Relaxed surfaces of MgS (P63/mmc)

Miller indices refer to the conventional cell with roughly a = 4.3 Å, c = 5.3 Å. A slab's termination, or an adsorbate's site, needn't be the most stable one. Unless it was free, the lattice is the bulk crystal's, which may come from another functional.

A (0001) slab (6 Mg and 6 S atoms), relaxed in r2SCAN:
12
Lattice="4.2946 0 0 -2.1473 3.7193 0 0 0 27.5399" pbc="T T F"
S 0 2.48 7.074
Mg 2.147 1.24 7.312
Mg 0 2.48 9.719
S 2.147 1.24 9.831
S 0 2.48 12.434
Mg 2.147 1.24 12.483
S 2.147 1.24 15.106
Mg 0 2.48 15.056
S 0 2.48 17.709
Mg 2.147 1.24 17.821
Mg 0 2.48 20.228
S 2.147 1.24 20.466
